Relaxed surfaces of HfRu3B (Pm-3m)

Miller indices refer to the conventional cell with roughly a = 4.1 Å. A slab's termination, or an adsorbate's site, needn't be the most stable one. Unless it was free, the lattice is the bulk crystal's, which may come from another functional.

A (100) slab with Hf2 beyond the crystal's formula (B6Hf8Ru18), relaxed in r2SCAN:
32
Lattice="4.0908 0 0 0 8.1815 0 0 0 27.2723" pbc="T T F"
Ru 2.045 6.136 7.602
Hf 0 4.169 7.923
Hf 0 8.104 7.923
B 2.045 2.045 9.007
Ru 2.045 0.04 9.628
Ru 0 2.045 9.563
Ru 2.045 4.051 9.628
Ru 0 6.136 9.627
B 2.045 6.136 9.578
Ru 2.045 2.045 11.508
Hf 0 0.029 11.647
Hf 0 4.062 11.647
Ru 2.045 6.136 11.656
B 2.045 2.045 13.527
Ru 2.045 0 13.636
Ru 0 2.045 13.623
Ru 2.045 4.091 13.636
Ru 0 6.136 13.65
B 2.045 6.136 13.745
Ru 2.045 2.045 15.616
Hf 0 4.119 15.625
Hf 0 8.153 15.625
Ru 2.045 6.136 15.764
Ru 0 2.045 17.645
Ru 2.045 4.131 17.644
Ru 2.045 8.142 17.644
B 2.045 2.045 17.695
Ru 0 6.136 17.709
B 2.045 6.136 18.265
Hf 0 0.078 19.349
Hf 0 4.013 19.349
Ru 2.045 2.045 19.67

A (100) slab with BHf2Ru2 beyond the crystal's formula (B3Hf4Ru8), relaxed in r2SCAN:
15
Lattice="4.0908 0 0 0 4.0908 0 0 0 27.2723" pbc="T T F"
Hf 0 0 8.11
B 2.045 2.045 9.09
Ru 2.045 0 9.651
Ru 0 2.045 9.651
Ru 2.045 2.045 11.583
Hf 0 0 11.687
Ru 2.045 0 13.636
Ru 0 2.045 13.636
B 2.045 2.045 13.636
Hf 0 0 15.585
Ru 2.045 2.045 15.69
Ru 2.045 0 17.622
Ru 0 2.045 17.622
B 2.045 2.045 18.182
Hf 0 0 19.162

A (100) slab with BHfRu beyond the crystal's formula (B6Hf6Ru16), relaxed in r2SCAN:
28
Lattice="5.7852 0 0 0 5.7852 0 0 0 27.2723" pbc="T T F"
Hf 0 0 8.299
B 2.893 0 9.135
B 0 2.893 9.135
Ru 1.513 1.513 9.681
Ru 4.273 1.513 9.681
Ru 1.513 4.273 9.681
Ru 4.273 4.273 9.681
Hf 0 0 11.579
Ru 2.893 0 11.588
Ru 0 2.893 11.588
Hf 2.893 2.893 11.716
B 2.893 0 13.636
Ru 1.441 1.441 13.636
Ru 4.345 1.441 13.636
B 0 2.893 13.636
Ru 1.441 4.345 13.636
Ru 4.345 4.345 13.636
Hf 2.893 2.893 15.557
Hf 0 0 15.693
Ru 2.893 0 15.684
Ru 0 2.893 15.684
Ru 1.513 1.513 17.591
Ru 4.273 1.513 17.591
Ru 1.513 4.273 17.591
Ru 4.273 4.273 17.591
B 2.893 0 18.137
B 0 2.893 18.137
Hf 0 0 18.973
